Relaxed surfaces of PoGeIn2 (I-42d)

Miller indices refer to the conventional cell with roughly a = 6.4 Å, c = 12.9 Å. A slab's termination, or an adsorbate's site, needn't be the most stable one. Unless it was free, the lattice is the bulk crystal's, which may come from another functional.

A (110) slab (6 Ge, 12 In and 6 Po atoms), relaxed in r2SCAN+rVV10:
24
Lattice="7.8999 0 0 -2.6231 7.4517 0 0 0 26.2344" pbc="T T F"
Ge 6.654 3.501 6.896
Po 4.01 0.092 7.309
In -1.038 5.973 7.799
In 4.345 3.016 8.091
In 0.064 3.017 9.195
Po 7.819 0.054 9.713
Ge 2.51 3.812 9.764
In 2.378 6.436 9.883
In 3.663 2.68 11.845
Po 6.498 3.756 11.84
Ge 3.865 0.068 11.974
In -1.237 6.729 12.252
In 2.713 6.729 13.982
Ge 7.815 0.068 14.26
In -0.287 2.68 14.389
Po 2.548 3.756 14.395
In -1.572 6.436 16.352
Po 3.869 0.054 16.522
Ge 6.459 3.812 16.47
In 4.014 3.017 17.039
In 0.395 3.016 18.143
In 2.912 5.973 18.436
Po 0.06 0.092 18.926
Ge 2.704 3.501 19.338

A (101) slab (6 Ge, 12 In and 6 Po atoms), relaxed in r2SCAN+rVV10 with the first 11 atoms held:
24
Lattice="6.4564 0 0 -3.2282 7.2102 0 0 0 30.6337" pbc="T T F"
Ge 0 1.437 11.5
In 1.614 6.636 11.917
Po 3.228 4.319 12.943
In 1.274 2.156 13.665
Po 0 7.202 14.386
In -1.614 4.886 15.412
Ge 0 2.874 15.83
In 5.182 0.71 16.551
Ge 3.228 5.756 17.273
In 1.614 3.745 17.691
Po 3.228 1.429 18.716
Po 0.007 0.157 7.159
Po 3.374 2.819 8.404
In 1.875 5.325 8.543
In 1.601 0.709 9.513
Ge -0.137 5.808 10.131
In -1.326 3.537 10.676
In -1.964 6.497 19.426
Po 0.022 4.301 20.272
In 4.703 2.035 21.228
Ge 3.078 7.138 21.586
In 2.305 4.686 22.19
In 1.713 1.222 22.81
Ge 3.58 2.83 23.575

A (102) slab (10 Ge, 20 In and 10 Po atoms), relaxed in r2SCAN+rVV10:
40
Lattice="6.4564 0 0 0 18.2484 0 0 0 23.9447" pbc="T T F"
Ge 0.164 9.252 6.911
Ge 0.35 4.611 7.01
Po 0.025 0.003 7.291
Po 6.404 13.635 7.256
In 5.586 6.929 7.649
In 5.259 2.678 7.86
In 5.023 11.014 8.021
In 4.921 15.941 8.151
In 1.4 9.335 9.278
Po 3.146 6.869 9.529
In 1.083 4.674 9.587
In 1.756 13.605 9.63
Ge 3.051 11.34 9.686
Po 3.058 2.304 9.775
Ge 2.976 15.917 9.845
In 1.446 18.035 9.927
Ge 6.334 4.596 11.923
Po 6.335 9.129 11.945
In 4.662 16.166 11.872
In 5.112 2.274 11.972
In 4.338 11.399 11.972
Po 6.335 13.668 12
Ge 6.334 18.202 12.021
In 4.662 6.631 12.073
In 1.446 4.762 14.017
Ge 2.976 6.88 14.1
Po 3.058 2.245 14.17
In 1.756 9.192 14.315
Ge 3.051 11.458 14.259
Po 3.146 15.928 14.415
In 1.083 18.123 14.358
In 1.4 13.462 14.667
In 4.921 6.856 15.793
In 5.023 11.784 15.924
In 5.259 1.871 16.085
In 5.586 15.868 16.296
Po 0.025 4.546 16.654
Po 6.404 9.162 16.688
Ge 0.35 18.186 16.935
Ge 0.164 13.545 17.034

A (001) slab (4 Ge, 8 In and 4 Po atoms), relaxed in r2SCAN+rVV10:
16
Lattice="6.4564 0 0 0 6.4564 0 0 0 27.2342" pbc="T T F"
In 4.794 1.852 8.532
Ge 2.88 3.546 8.542
Po 0.239 6.249 8.779
In 2.01 1.743 10.402
In 4.493 4.771 10.367
Ge 3.28 0.034 11.951
Po 0.015 3.243 12.067
In 4.899 1.196 13.638
In 1.671 5.26 13.596
Po 3.243 3.214 15.167
Ge 0.051 6.423 15.283
In 5.238 4.714 16.832
In 1.265 1.685 16.867
Po 3.467 0.208 18.455
Ge 6.109 2.91 18.692
In 1.566 4.604 18.702
